Relaxed surfaces of Sc33S32As8 (C2/m)

Miller indices refer to the conventional cell with roughly a = 12.9 Å, b = 14.9 Å, c = 15.3 Å, beta = 98.1°. A slab's termination, or an adsorbate's site, needn't be the most stable one. Unless it was free, the lattice is the bulk crystal's, which may come from another functional.

A (001) slab (16 As, 64 S and 66 Sc atoms), relaxed in r2SCAN+rVV10:
146
Lattice="9.878 0 0 2.8266 19.5527 0 0 0 29.9845" pbc="T T F"
Sc 0.008 0.011 7.896
S 2.108 0.415 8.944
S 8.477 1.62 8.943
S 11.994 17.547 8.944
S 4.951 2.827 8.996
S 1.402 4.032 8.984
S 7.758 5.26 8.978
S 4.229 6.508 8.959
S 10.577 7.729 8.96
S 7.052 8.957 8.959
S 3.524 10.189 8.961
S 9.874 11.412 8.962
S 6.348 12.644 8.961
S 2.809 13.886 8.98
S 9.191 15.101 8.98
S 5.623 16.34 8.987
S 8.483 18.769 9.002
Sc 3.531 4.467 10.181
Sc 9.878 5.688 10.181
Sc 6.351 6.909 10.167
Sc 2.818 8.145 10.171
Sc 9.172 9.368 10.176
Sc 5.648 10.596 10.169
Sc 2.115 11.828 10.172
Sc 8.474 13.056 10.173
Sc 4.939 14.276 10.174
Sc 7.763 16.721 10.186
Sc 4.242 0.823 10.3
Sc 7.036 3.26 10.285
Sc 11.287 15.484 10.284
Sc 0.727 2.09 10.405
Sc 4.27 17.898 10.396
Sc 10.513 19.146 10.396
S 0 0.004 11.905
S 6.355 1.247 11.909
S 2.843 2.454 11.899
S 9.156 3.685 11.893
S 5.632 4.903 11.878
S 2.114 6.111 11.869
S 8.461 7.336 11.866
S 4.935 8.556 11.865
S 11.288 9.775 11.862
S 7.754 11.002 11.861
S 4.23 12.224 11.866
S 10.575 13.435 11.874
S 7.053 14.671 11.87
S 3.52 15.875 11.895
S 9.873 17.096 11.897
S 6.375 18.343 11.9
Sc 4.933 2.842 13.438
Sc 1.403 4.059 13.431
Sc 7.777 5.288 13.443
Sc 4.231 6.512 13.445
Sc 10.576 7.733 13.44
Sc 7.048 8.963 13.44
Sc 3.51 10.179 13.438
Sc 9.868 11.404 13.437
Sc 6.345 12.629 13.445
Sc 2.822 13.866 13.439
Sc 9.174 15.091 13.442
Sc 5.632 16.321 13.433
Sc 8.478 18.749 13.435
Sc 2.104 0.417 13.453
Sc 8.483 1.63 13.452
Sc 12.007 17.55 13.451
As 4.235 0.818 15.009
As 0.707 2.046 15.011
As 7.052 3.267 15.001
As 3.524 4.486 15
As 9.876 5.707 14.992
As 6.35 6.927 14.985
As 2.822 8.146 14.984
As 9.167 9.367 14.973
As 5.639 10.595 14.976
As 2.118 11.817 14.974
As 8.462 13.041 14.975
As 4.944 14.263 14.986
As 11.289 15.483 14.992
As 7.757 16.703 14.999
As 4.239 17.925 15.01
As 10.583 19.149 15.011
Sc 0.006 0.009 16.548
Sc 6.364 1.234 16.546
Sc 2.826 2.45 16.544
Sc 9.176 3.68 16.544
Sc 5.643 4.902 16.54
Sc 2.097 6.125 16.541
Sc 4.941 8.571 16.547
Sc 11.269 9.783 16.533
Sc 7.77 10.996 16.531
Sc 4.223 12.217 16.55
Sc 10.572 13.416 16.533
Sc 3.527 15.875 16.542
Sc 9.878 17.099 16.546
Sc 6.356 18.337 16.539
Sc 8.471 7.354 16.553
Sc 7.069 14.645 16.552
S 2.12 0.411 18.123
S 8.464 1.638 18.123
S 4.939 2.857 18.119
S 1.413 4.077 18.119
S 7.761 5.302 18.116
S 4.242 6.51 18.107
S 10.596 7.728 18.091
S 7.031 8.959 18.085
S 3.52 10.166 18.075
S 9.874 11.409 18.079
S 6.326 12.623 18.084
S 2.827 13.87 18.088
S 9.181 15.091 18.09
S 5.648 16.295 18.115
S 12.003 17.531 18.11
S 8.471 18.741 18.118
Sc 9.147 9.323 19.579
Sc 2.188 11.82 19.589
Sc 8.43 13.068 19.588
Sc 2.838 8.154 19.699
Sc 5.632 10.59 19.685
Sc 11.291 15.482 19.7
Sc 4.226 0.817 19.816
Sc 0.702 2.046 19.809
Sc 7.057 3.268 19.813
Sc 3.523 4.504 19.818
Sc 9.874 5.725 19.804
Sc 6.343 6.946 19.804
Sc 4.938 14.245 19.799
Sc 7.761 16.689 19.811
Sc 4.227 17.91 19.811
Sc 10.586 19.137 19.812
S 0.001 0.001 21.023
S 6.35 1.224 21.023
S 2.822 2.457 21.025
S 9.175 3.684 21.024
S 5.645 4.905 21.025
S 2.116 6.153 21.006
S 8.472 7.381 21
S 4.923 8.586 20.988
S 11.275 9.793 21.042
S 7.766 10.998 21.04
S 4.218 12.197 20.982
S 10.585 13.418 21.04
S 7.077 14.626 20.998
S 3.51 15.865 21.005
S 9.891 17.08 21.005
S 6.353 18.322 21.024
Sc 9.866 11.403 22.088

A (243) slab (32 As, 128 S and 132 Sc atoms), relaxed in r2SCAN+rVV10:
292
Lattice="18.9156 0 0 5.9044 29.2765 0 0 0 23.1249" pbc="T T F"
S 6.269 13.921 7.039
S 4.83 6.626 7.085
S 7.84 21.275 7.141
S 8.596 24.988 7.115
S 7.127 17.607 7.193
S 9.577 28.693 7.346
As 15.398 0.703 7.396
S 4.341 2.807 7.359
As 16.142 4.354 7.404
As 16.872 8.007 7.425
As 17.601 11.674 7.42
As 18.341 15.344 7.407
As 19.073 19.018 7.397
As 19.814 22.684 7.402
As 20.55 26.335 7.395
S 11.661 1.467 7.503
S 12.42 5.091 7.511
S 13.184 8.748 7.517
S 13.924 12.418 7.511
S 14.658 16.084 7.504
S 11.227 16.772 7.548
S 15.389 19.757 7.5
S 11.96 20.443 7.543
S 16.11 23.441 7.499
S 12.677 24.129 7.543
S 16.823 27.088 7.499
S 8.092 2.096 7.579
S 8.977 5.8 7.577
S 9.747 9.449 7.594
S 10.478 13.102 7.569
S 13.295 27.894 7.578
S 6.032 29.244 7.636
Sc 13.915 2.901 7.709
S 0.863 3.648 7.69
Sc 14.662 6.543 7.723
Sc 15.396 10.212 7.726
S 5.718 10.25 7.666
S 2.265 10.95 7.651
Sc 16.139 13.883 7.719
Sc 16.873 17.549 7.706
S 3.742 18.291 7.695
Sc 17.598 21.221 7.699
S 4.473 21.944 7.697
Sc 18.336 24.886 7.705
S 5.235 25.614 7.72
Sc 19.064 28.538 7.705
Sc 9.506 -0.001 7.836
Sc 5.775 0.753 7.782
Sc 17.57 2.166 7.812
Sc 10.172 3.64 7.806
S 1.528 7.288 7.768
Sc 10.955 7.295 7.788
Sc 3.815 8.67 7.785
Sc 19.024 9.483 7.847
Sc 11.703 10.957 7.787
Sc 4.571 12.465 7.76
Sc 19.755 13.15 7.839
S 2.968 14.621 7.761
Sc 12.431 14.611 7.775
Sc 5.43 16.055 7.788
Sc 20.5 16.826 7.845
Sc 13.177 18.293 7.764
Sc 6.199 19.699 7.818
Sc 21.245 20.479 7.814
Sc 13.903 21.976 7.762
Sc 6.928 23.377 7.783
Sc 21.993 24.148 7.823
Sc 14.608 25.66 7.793
Sc 7.704 27.029 7.845
Sc 22.736 27.78 7.812
Sc 2.343 1.43 7.865
Sc 3.25 5.037 7.866
Sc 18.301 5.823 7.854
Sc 10.771 16.858 10.025
Sc 11.524 20.538 10.03
Sc 12.26 24.207 10.041
Sc 8.609 5.859 10.079
Sc 9.479 9.507 10.113
Sc 10.104 13.191 10.073
S 5.892 0.729 10.218
Sc 15.364 0.712 10.226
Sc 11.659 1.456 10.226
Sc 7.967 2.263 10.19
S 6.653 4.372 10.226
Sc 12.393 5.106 10.227
S 7.366 8.089 10.231
Sc 13.153 8.775 10.232
Sc 5.928 10.231 10.166
S 8.081 11.637 10.217
Sc 17.579 11.683 10.248
Sc 13.892 12.418 10.226
S 8.845 15.327 10.194
Sc 18.319 15.36 10.242
Sc 14.626 16.087 10.217
S 13.121 18.301 10.249
S 9.575 19.014 10.219
Sc 19.044 19.019 10.233
Sc 15.363 19.761 10.209
S 13.855 21.97 10.244
S 10.309 22.68 10.182
Sc 19.773 22.668 10.23
Sc 16.083 23.437 10.212
Sc 20.541 26.344 10.247
S 11.076 26.367 10.2
Sc 16.814 27.091 10.222
Sc 13.117 27.79 10.188
S 9.445 0.009 10.3
S 2.203 1.436 10.29
S 17.601 2.156 10.312
As 13.89 2.911 10.262
S 10.188 3.669 10.276
Sc 16.126 4.346 10.255
S 2.982 5.119 10.298
As 14.632 6.555 10.275
S 10.926 7.295 10.277
Sc 16.843 8.03 10.255
S 3.731 8.804 10.274
As 15.374 10.223 10.282
S 11.673 10.985 10.273
S 4.446 12.387 10.262
As 16.106 13.888 10.273
S 12.393 14.641 10.256
S 5.15 16.11 10.27
As 16.833 17.554 10.262
Sc 3.849 18.213 10.341
S 21.251 20.478 10.328
As 17.564 21.227 10.255
Sc 4.623 21.966 10.332
S 6.629 23.39 10.259
S 22.003 24.139 10.348
As 18.311 24.887 10.257
S 14.602 25.615 10.264
S 7.399 27.087 10.279
S 22.761 27.786 10.312
As 19.051 28.534 10.258
S 18.34 5.816 10.375
S 19.063 9.468 10.376
Sc 2.344 10.945 10.411
S 19.798 13.157 10.371
Sc 3.208 14.617 10.442
S 20.524 16.808 10.37
S 5.866 19.76 10.353
Sc 5.466 25.555 10.41
Sc 6.117 29.215 10.36
Sc 1.014 3.602 10.453
Sc 1.718 7.241 10.458
Sc 6.337 4.435 12.715
Sc 8.594 15.372 12.682
Sc 9.459 19.044 12.714
S 11.655 20.522 12.749
Sc 10.085 22.748 12.667
S 12.379 24.173 12.75
Sc 10.789 26.387 12.672
S 15.369 0.704 12.825
Sc 5.686 0.774 12.765
S 7.957 2.203 12.813
S 4.404 2.902 12.846
S 8.716 5.85 12.777
Sc 7.18 8.023 12.793
S 9.467 9.511 12.797
S 5.937 10.23 12.772
Sc 7.954 11.776 12.784
S 10.195 13.182 12.755
S 10.92 16.832 12.754
As 15.345 19.766 12.843
S 19.792 22.694 12.848
S 8.821 24.871 12.827
S 20.53 26.32 12.849
S 13.117 27.833 12.813
S 9.6 28.553 12.835
Sc 9.45 0.001 12.899
As 11.667 1.455 12.867
Sc 17.602 2.199 12.937
Sc 13.904 2.898 12.903
Sc 10.178 3.645 12.878
S 19.642 3.622 12.925
S 16.117 4.374 12.861
As 12.407 5.102 12.868
S 5.174 6.599 12.866
Sc 14.635 6.552 12.913
S 1.494 7.309 12.943
Sc 10.945 7.321 12.895
S 16.863 8.019 12.881
As 13.155 8.762 12.87
Sc 15.356 10.228 12.916
S 2.228 10.975 12.906
Sc 11.675 10.97 12.892
S 17.597 11.688 12.876
As 13.886 12.435 12.863
S 6.653 13.879 12.855
Sc 16.092 13.902 12.908
Sc 12.399 14.629 12.883
S 2.958 14.662 12.931
S 18.326 15.348 12.869
As 14.613 16.101 12.852
S 7.357 17.602 12.863
Sc 16.827 17.571 12.898
Sc 13.139 18.306 12.877
S 3.722 18.352 12.908
S 19.045 19.004 12.852
S 8.071 21.185 12.851
Sc 17.565 21.215 12.893
S 4.437 21.9 12.894
Sc 13.876 21.959 12.87
As 16.086 23.435 12.85
Sc 18.325 24.883 12.898
Sc 14.592 25.643 12.87
S 24.066 25.618 12.899
As 16.828 27.079 12.863
Sc 22.751 27.726 12.935
Sc 19.06 28.533 12.899
S 5.911 29.26 12.907
Sc 5.874 19.759 12.959
Sc 21.24 20.482 13.012
Sc 22.109 24.131 13.046
Sc 18.458 5.782 13.084
Sc 19.195 9.451 13.095
Sc 19.947 13.131 13.1
Sc 20.615 16.798 13.052
Sc 15.308 0.713 15.289
Sc 7.983 2.209 15.312
Sc 4.099 2.96 15.28
Sc 16.11 4.33 15.332
Sc 8.725 5.841 15.302
Sc 4.875 6.613 15.342
Sc 9.473 9.51 15.311
Sc 5.604 10.29 15.306
Sc 10.218 13.163 15.28
Sc 6.373 13.935 15.337
Sc 10.964 16.839 15.286
Sc 19.016 19.032 15.338
Sc 11.694 20.506 15.277
Sc 7.988 21.319 15.34
Sc 19.763 22.694 15.337
Sc 12.417 24.167 15.271
Sc 8.553 24.952 15.259
Sc 20.546 26.35 15.319
Sc 13.148 27.824 15.313
Sc 9.46 28.559 15.26
Sc 6.027 29.236 15.343
Sc 11.654 1.451 15.42
S 6.568 4.376 15.405
Sc 12.382 5.103 15.42
S 7.33 8.045 15.428
Sc 16.815 8.014 15.363
Sc 13.12 8.768 15.425
S 8.061 11.698 15.43
Sc 17.542 11.696 15.361
Sc 13.846 12.44 15.419
S 8.835 15.369 15.364
Sc 18.287 15.378 15.35
Sc 14.579 16.106 15.406
Sc 7.231 17.524 15.365
Sc 15.322 19.778 15.399
S 10.275 22.701 15.357
Sc 16.056 23.446 15.402
S 10.94 26.341 15.435
Sc 16.803 27.088 15.416
S 5.771 0.745 15.489
S 17.423 2.095 15.547
S 9.538 19.039 15.474
S 6.085 19.739 15.458
S 20.972 20.54 15.531
S 21.742 24.19 15.548
S 22.627 27.894 15.546
S 13.896 2.902 15.625
S 18.041 5.86 15.582
S 14.609 6.548 15.626
S 18.758 9.547 15.582
S 15.329 10.233 15.625
S 19.492 13.217 15.577
S 16.06 13.905 15.621
S 20.241 16.887 15.556
S 16.795 17.571 15.614
S 17.534 21.241 15.608
S 18.299 24.899 15.614
S 19.057 28.522 15.622
As 9.416 0.01 15.729
As 10.169 3.655 15.73
As 10.905 7.306 15.722
As 11.645 10.972 15.728
As 12.377 14.645 15.718
As 13.117 18.316 15.705
As 13.846 21.983 15.7
As 14.577 25.636 15.721
S 2.226 1.296 15.779
S 7.462 27.183 15.765
S 4.676 12.382 15.932
S 3.207 5.001 16.01
S 3.963 8.714 15.984
S 6.973 23.363 16.04
S 5.534 16.068 16.086

A (10-1) slab (16 As, 64 S and 66 Sc atoms), relaxed in r2SCAN+rVV10 with the first 73 atoms held:
146
Lattice="14.9355 0 0 0 18.5328 0 0 0 23.1069" pbc="T T F"
Sc 5.602 16.936 10.059
Sc 9.333 16.936 10.059
S 0 3.741 10.177
S 3.751 3.76 10.201
S 11.184 3.76 10.201
Sc 5.611 9.264 10.236
Sc 9.324 9.264 10.236
As 0 11.135 10.221
As 3.734 11.145 10.226
As 11.202 11.145 10.226
As 7.468 11.154 10.232
Sc 1.857 13.025 10.217
Sc 5.591 13.028 10.201
Sc 9.344 13.028 10.201
Sc 13.079 13.025 10.217
S 0 14.91 10.184
S 3.743 14.923 10.164
S 7.468 14.942 10.167
S 11.193 14.923 10.164
Sc 1.907 16.825 10.178
Sc 13.029 16.825 10.178
S 0 18.519 10.176
S 7.468 0.016 10.275
S 7.468 3.77 10.277
Sc 5.561 5.465 10.275
Sc 9.375 5.465 10.275
S 0 7.347 10.285
S 3.725 7.366 10.289
S 7.468 7.379 10.269
S 11.21 7.366 10.289
Sc 1.876 9.261 10.252
Sc 13.059 9.261 10.252
S 3.717 18.529 10.252
S 11.219 18.529 10.252
Sc 1.866 5.353 10.394
Sc 13.07 5.353 10.394
Sc 3.723 0.246 12.713
Sc 11.213 0.246 12.713
Sc 0 0.26 12.72
Sc 7.468 0.137 12.752
S 5.655 5.593 12.821
S 9.281 5.593 12.821
Sc 0 14.908 12.837
Sc 3.732 14.908 12.837
Sc 7.468 14.904 12.837
Sc 11.204 14.908 12.837
S 1.857 16.819 12.817
S 5.584 16.804 12.804
S 9.352 16.804 12.804
S 13.078 16.819 12.817
S 1.87 1.881 12.86
S 5.655 1.919 12.894
S 9.281 1.919 12.894
S 13.066 1.881 12.86
Sc 7.468 3.756 12.858
S 1.87 5.632 12.856
S 13.066 5.632 12.856
S 1.857 9.226 12.899
S 5.584 9.242 12.912
S 9.352 9.242 12.912
S 13.078 9.226 12.899
Sc 0 11.137 12.878
Sc 3.732 11.138 12.879
Sc 7.468 11.141 12.879
Sc 11.204 11.138 12.879
As 1.867 13.023 12.858
As 5.602 13.023 12.858
As 9.334 13.023 12.858
As 13.068 13.023 12.858
Sc 0 7.253 12.995
Sc 3.723 7.267 13.003
Sc 11.213 7.267 13.003
Sc 7.468 7.376 12.963
S 5.579 2.151 7.111
S 9.356 2.151 7.111
S 1.731 1.953 7.278
S 13.205 1.953 7.278
As 1.865 9.242 7.39
As 13.071 9.242 7.39
As 5.601 9.252 7.38
As 9.334 9.252 7.38
S 1.872 13.043 7.463
S 5.593 13.034 7.472
S 9.343 13.034 7.472
S 13.063 13.043 7.463
S 5.591 16.553 7.539
S 9.345 16.553 7.539
S 1.777 16.679 7.542
S 13.158 16.679 7.542
S 1.874 5.544 7.617
S 13.062 5.544 7.617
S 5.6 5.567 7.627
S 9.336 5.567 7.627
Sc 0 0.146 7.73
Sc 0 11.133 7.672
Sc 3.732 11.13 7.675
Sc 7.468 11.135 7.675
Sc 11.203 11.13 7.675
Sc 0 14.867 7.746
Sc 3.713 14.943 7.718
Sc 7.468 14.924 7.701
Sc 11.223 14.943 7.718
Sc 3.732 3.459 7.78
Sc 7.468 3.477 7.758
Sc 11.203 3.459 7.78
Sc 0 3.652 7.759
Sc 0 7.415 7.771
Sc 3.745 7.412 7.776
Sc 7.468 7.404 7.766
Sc 11.191 7.412 7.776
Sc 1.849 2.147 15.344
Sc 13.086 2.147 15.344
Sc 5.598 16.741 15.322
Sc 9.338 16.741 15.322
Sc 1.861 16.768 15.306
Sc 13.075 16.768 15.306
S 0 0.048 15.429
S 3.751 0.015 15.401
S 11.185 0.015 15.401
Sc 5.553 2.041 15.389
Sc 9.382 2.041 15.389
S 7.468 3.614 15.401
Sc 1.871 9.239 15.365
Sc 5.601 9.242 15.373
Sc 9.334 9.242 15.373
Sc 13.065 9.239 15.365
Sc 1.861 13.04 15.411
Sc 5.592 13.034 15.408
Sc 9.344 13.034 15.408
Sc 13.074 13.04 15.411
S 7.468 0.041 15.517
S 0 7.626 15.52
S 3.737 7.615 15.525
S 7.468 7.623 15.508
S 11.198 7.615 15.525
S 3.727 11.148 15.611
S 11.209 11.148 15.611
S 0 11.15 15.607
S 7.468 11.152 15.616
As 0 14.919 15.696
As 3.73 14.912 15.704
As 7.468 14.905 15.689
As 11.206 14.912 15.704
S 0 3.498 15.967
S 3.771 3.395 16.1
S 11.164 3.395 16.1

A (001) slab (8 As, 32 S and 33 Sc atoms), relaxed in r2SCAN+rVV10 with the first 32 atoms held:
73
Lattice="9.878 0 0 -1.4133 9.7763 0 0 0 28.4734" pbc="T T F"
S 3.539 1.209 11.884
S 7.053 2.454 11.881
S 0.69 3.676 11.884
S 4.227 4.882 11.867
S 7.738 6.1 11.878
S 1.42 7.331 11.881
S 4.93 8.531 11.878
S 8.463 9.774 11.902
Sc 5.642 0.809 13.446
Sc 2.819 3.256 13.449
Sc 6.356 4.474 13.444
Sc -0.006 5.7 13.446
Sc 3.519 6.931 13.444
Sc 7.05 8.143 13.446
Sc 9.172 2.021 13.456
Sc 0.688 9.367 13.456
As 7.758 0.404 14.992
As 1.414 1.633 14.997
As 4.934 2.848 14.992
As 8.463 4.07 14.992
As 2.113 5.291 14.992
As 5.633 6.506 14.988
As -0.71 7.736 14.992
As 2.817 8.958 14.992
Sc 3.529 1.209 16.54
Sc 7.054 2.439 16.538
Sc 0.692 3.665 16.54
Sc 4.228 4.884 16.536
Sc 7.754 6.119 16.529
Sc 1.405 7.33 16.538
Sc 4.946 8.549 16.529
Sc 8.462 9.773 16.539
Sc 0 0 7.9
S 9.17 2.023 8.932
S 7.061 8.155 8.928
S 0.69 9.365 8.932
S 5.653 0.799 8.987
S 2.797 3.231 8.977
S 6.361 4.488 8.982
S -0.018 5.709 8.987
S 3.532 6.938 8.982
Sc 4.939 2.855 10.181
Sc 2.119 5.297 10.181
Sc 8.457 4.086 10.276
Sc 5.63 6.502 10.264
Sc 2.834 8.955 10.276
Sc 7.685 0.414 10.379
Sc 1.446 1.67 10.384
Sc -0.689 7.665 10.379
S 5.643 0.81 18.108
S 9.168 2.033 18.111
S 2.82 3.257 18.111
S 6.347 4.478 18.106
S -0.006 5.7 18.108
S 3.524 6.922 18.106
S 7.048 8.14 18.109
S 0.7 9.365 18.111
Sc 7.759 0.402 19.795
Sc 1.404 1.622 19.801
Sc 4.935 2.846 19.812
Sc 8.463 4.068 19.803
Sc 2.111 5.292 19.812
Sc 5.644 6.519 19.804
Sc -0.712 7.737 19.795
Sc 2.815 8.958 19.803
S 3.523 1.218 21.017
S 7.052 2.439 21.016
S 0.701 3.661 21.017
S 4.231 4.887 21.016
S 7.758 6.106 21.015
S 1.405 7.328 21.016
S 4.933 8.552 21.015
S 8.46 9.771 21.015

A (40-3) slab (32 As, 128 S and 132 Sc atoms), relaxed in r2SCAN+rVV10 with the first 119 atoms held:
292
Lattice="14.9355 0 0 -7.4677 33.7224 0 0 0 26.2267" pbc="T T F"
Sc 7.468 21.738 11.024
Sc -3.745 21.751 11.033
Sc 3.745 21.751 11.033
Sc 0 21.864 11.011
Sc 1.866 4.85 11.05
Sc 13.07 4.85 11.05
S 7.468 6.871 11.243
S 5.61 23.702 11.236
S 9.325 23.702 11.236
S 0 6.837 11.254
S 3.725 6.856 11.26
S 11.21 6.856 11.26
S -1.884 23.716 11.252
S 1.884 23.716 11.252
Sc -1.876 8.733 11.52
Sc 1.876 8.733 11.52
Sc 5.611 8.738 11.504
Sc 9.324 8.738 11.504
Sc -3.736 25.594 11.515
Sc 0 25.597 11.515
Sc 3.736 25.594 11.515
Sc 7.468 25.593 11.514
As 0 10.589 11.782
As 3.734 10.597 11.788
As 7.468 10.606 11.795
As 11.202 10.597 11.788
As -5.6 27.459 11.788
As -1.866 27.459 11.788
As 1.866 27.459 11.788
As 5.6 27.459 11.788
Sc -1.857 12.456 12.072
Sc 1.857 12.456 12.072
Sc 5.591 12.462 12.057
Sc 9.344 12.462 12.057
Sc -3.736 29.323 12.062
Sc 0 29.32 12.062
Sc 3.736 29.323 12.062
Sc 7.468 29.324 12.062
S 0 14.324 12.334
S 3.743 14.339 12.316
S 11.193 14.339 12.316
S 7.468 14.358 12.323
S -5.61 31.215 12.34
S -1.884 31.201 12.325
S 1.884 31.201 12.325
S 5.61 31.215 12.34
Sc 5.602 16.344 12.527
Sc 9.333 16.344 12.527
Sc -3.745 33.167 12.543
Sc 3.745 33.167 12.543
Sc -1.907 16.215 12.627
Sc 1.907 16.215 12.627
Sc 0 33.053 12.565
Sc 7.468 33.179 12.553
S 1.87 1.036 12.944
S 13.066 1.036 12.944
S 0 17.889 12.89
S 5.655 1.069 12.984
S 9.281 1.069 12.984
S -3.717 17.887 12.966
S 3.717 17.887 12.966
S 7.468 17.903 12.992
Sc 7.468 2.889 13.235
S 1.87 4.742 13.525
S 5.655 4.709 13.485
S 9.281 4.709 13.485
S 13.066 4.742 13.525
S -3.751 21.613 13.503
S 0 21.598 13.477
S 3.751 21.613 13.503
S 7.468 21.611 13.579
Sc 5.561 23.285 13.842
Sc 9.375 23.285 13.842
Sc 0 6.321 13.916
Sc 3.723 6.334 13.926
Sc 11.213 6.334 13.926
Sc 7.468 6.447 13.904
Sc -1.866 23.156 13.942
Sc 1.866 23.156 13.942
S 1.857 8.285 14.129
S 5.584 8.299 14.144
S 9.352 8.299 14.144
S 13.078 8.285 14.129
S 0 25.143 14.146
S 7.468 25.177 14.135
S -3.725 25.161 14.153
S 3.725 25.161 14.153
Sc 0 10.176 14.407
Sc 3.732 10.177 14.407
Sc 7.468 10.18 14.407
Sc 11.204 10.177 14.407
Sc -5.611 27.044 14.397
Sc -1.876 27.038 14.412
Sc 1.876 27.038 14.412
Sc 5.611 27.044 14.397
As -1.867 12.042 14.681
As 1.867 12.042 14.681
As 5.602 12.042 14.681
As 9.334 12.042 14.681
As -3.734 28.903 14.681
As 0 28.895 14.674
As 3.734 28.903 14.681
As 7.468 28.911 14.688
Sc -5.591 30.768 14.949
Sc 5.591 30.768 14.949
Sc 0 13.907 14.955
Sc 3.732 13.907 14.954
Sc 7.468 13.904 14.954
Sc 11.204 13.907 14.954
Sc -1.857 30.762 14.965
Sc 1.857 30.762 14.965
S -1.857 15.798 15.233
S 1.857 15.798 15.233
S 5.584 15.785 15.217
S 9.352 15.785 15.217
S -3.743 32.645 15.209
S 0 32.629 15.226
S 3.743 32.645 15.209
S 7.468 32.663 15.215
S -3.694 19.118 7.245
S 3.694 19.118 7.245
S 5.572 2.244 7.323
S 9.363 2.244 7.323
S 1.742 2.319 7.333
S 13.194 2.319 7.333
S 7.468 19.01 7.341
S 0 18.837 7.844
Sc 0 4.104 7.893
Sc -1.926 20.382 8.146
Sc 1.926 20.382 8.146
Sc 7.468 3.45 8.159
Sc 3.792 3.553 8.171
Sc 11.143 3.553 8.171
Sc 5.618 20.265 8.155
Sc 9.317 20.265 8.155
S 5.612 5.543 8.349
S 9.324 5.543 8.349
S 1.925 5.653 8.342
S 13.01 5.653 8.342
S 0 22.363 8.305
S 7.468 22.349 8.383
S -3.72 22.375 8.408
S 3.72 22.375 8.408
Sc 0 1.391 8.739
As -1.882 9.229 8.696
As 1.882 9.229 8.696
As 5.619 9.222 8.681
As 9.316 9.222 8.681
As -3.734 26.015 8.681
As 0 26.015 8.692
As 3.734 26.015 8.681
As 7.468 26.004 8.683
Sc 7.468 7.33 8.778
Sc 0 7.413 8.79
Sc 3.766 7.371 8.801
Sc 11.17 7.371 8.801
Sc 5.605 24.131 8.782
Sc 9.33 24.131 8.782
Sc -1.871 24.152 8.774
Sc 1.871 24.152 8.774
Sc 0 11.018 9.265
Sc 3.744 11.019 9.269
Sc 7.468 11.029 9.272
Sc 11.192 11.019 9.269
Sc -5.61 27.81 9.261
Sc -1.862 27.822 9.264
Sc 1.862 27.822 9.264
Sc 5.61 27.81 9.261
S -3.699 29.693 9.343
S 3.699 29.693 9.343
S -1.879 12.912 9.363
S 1.879 12.912 9.363
S 5.602 12.92 9.366
S 9.334 12.92 9.366
S 0 29.735 9.36
S 7.468 29.694 9.354
Sc 0 14.646 9.91
Sc 3.734 14.74 9.893
Sc 11.202 14.74 9.893
Sc 7.468 14.766 9.876
Sc -5.485 31.42 9.902
Sc 5.485 31.42 9.902
Sc -1.853 31.585 9.884
Sc 1.853 31.585 9.884
S 7.468 33.018 9.941
S -1.81 16.428 10.025
S 1.81 16.428 10.025
S 5.587 16.382 9.991
S 9.349 16.382 9.991
S -3.756 33.193 9.979
S 0 33.219 10.017
S 3.756 33.193 9.979
S 0 3.293 10.35
Sc 0 18.269 10.303
S 3.749 3.311 10.605
S 11.187 3.311 10.605
S -1.824 20.119 10.633
S 1.824 20.119 10.633
S 5.592 20.162 10.644
S 9.343 20.162 10.644
S 7.468 3.315 10.685
Sc 5.57 5.001 10.958
Sc 9.366 5.001 10.958
Sc -3.695 17.77 15.444
Sc 3.695 17.77 15.444
Sc 5.55 0.828 15.53
Sc 9.385 0.828 15.53
Sc 1.861 0.97 15.469
Sc 13.075 0.97 15.469
Sc 7.468 17.635 15.458
Sc 0 17.788 15.467
S 7.468 2.473 15.776
S -1.867 19.362 15.85
S 1.867 19.362 15.85
S 5.643 19.379 15.841
S 9.293 19.379 15.841
S 0 2.519 15.86
S 3.761 2.482 15.851
S 11.174 2.482 15.851
Sc 7.468 21.239 16.172
S 7.468 6.277 16.444
S 5.658 23.083 16.448
S 9.278 23.083 16.448
S 0 6.284 16.459
S 3.736 6.273 16.462
S 11.199 6.273 16.462
S -1.878 23.136 16.483
S 1.878 23.136 16.483
Sc 1.87 7.896 16.578
Sc 5.602 7.891 16.586
Sc 9.333 7.891 16.586
Sc 13.065 7.896 16.578
Sc -3.733 24.776 16.578
Sc 0 24.755 16.597
Sc 3.733 24.776 16.578
Sc 7.468 24.866 16.561
S 0 9.757 17.099
S 3.728 9.755 17.1
S 7.468 9.756 17.103
S 11.207 9.755 17.1
S -5.591 26.609 17.108
S -1.868 26.606 17.104
S 1.868 26.606 17.104
S 5.591 26.609 17.108
Sc -1.862 11.656 17.206
Sc 1.862 11.656 17.206
Sc 5.593 11.652 17.203
Sc 9.342 11.652 17.203
Sc -3.736 28.512 17.203
Sc 0 28.505 17.202
Sc 3.736 28.512 17.203
Sc 7.468 28.508 17.206
Sc 5.598 15.332 17.692
Sc 9.338 15.332 17.692
Sc -1.861 15.354 17.685
Sc 1.861 15.354 17.685
Sc -3.736 32.211 17.686
Sc 0 32.204 17.698
Sc 3.736 32.211 17.686
Sc 7.468 32.222 17.681
As 0 13.471 17.78
As 3.73 13.466 17.783
As 7.468 13.463 17.771
As 11.205 13.466 17.783
As -5.604 30.329 17.772
As -1.869 30.321 17.78
As 1.869 30.321 17.78
As 5.604 30.329 17.772
S 1.869 0.251 18.069
S 5.611 0.251 18.109
S 9.325 0.251 18.109
S 13.066 0.251 18.069
S -3.746 17.114 18.059
S 0 17.136 18.088
S 3.746 17.114 18.059
S 7.468 17.124 18.162
Sc 7.468 2.383 18.336
Sc 5.545 19.106 18.327
Sc 9.391 19.106 18.327
Sc -1.852 19.22 18.343
Sc 1.852 19.22 18.343
Sc 0 2.37 18.363
Sc 3.735 2.369 18.354
Sc 11.201 2.369 18.354
S 7.468 20.656 18.627
S 1.873 3.569 19.211
S 5.614 3.599 19.16
S 9.321 3.599 19.16
S 13.063 3.569 19.211
S -3.779 20.367 19.237
S 3.779 20.367 19.237
S 0 20.459 19.171
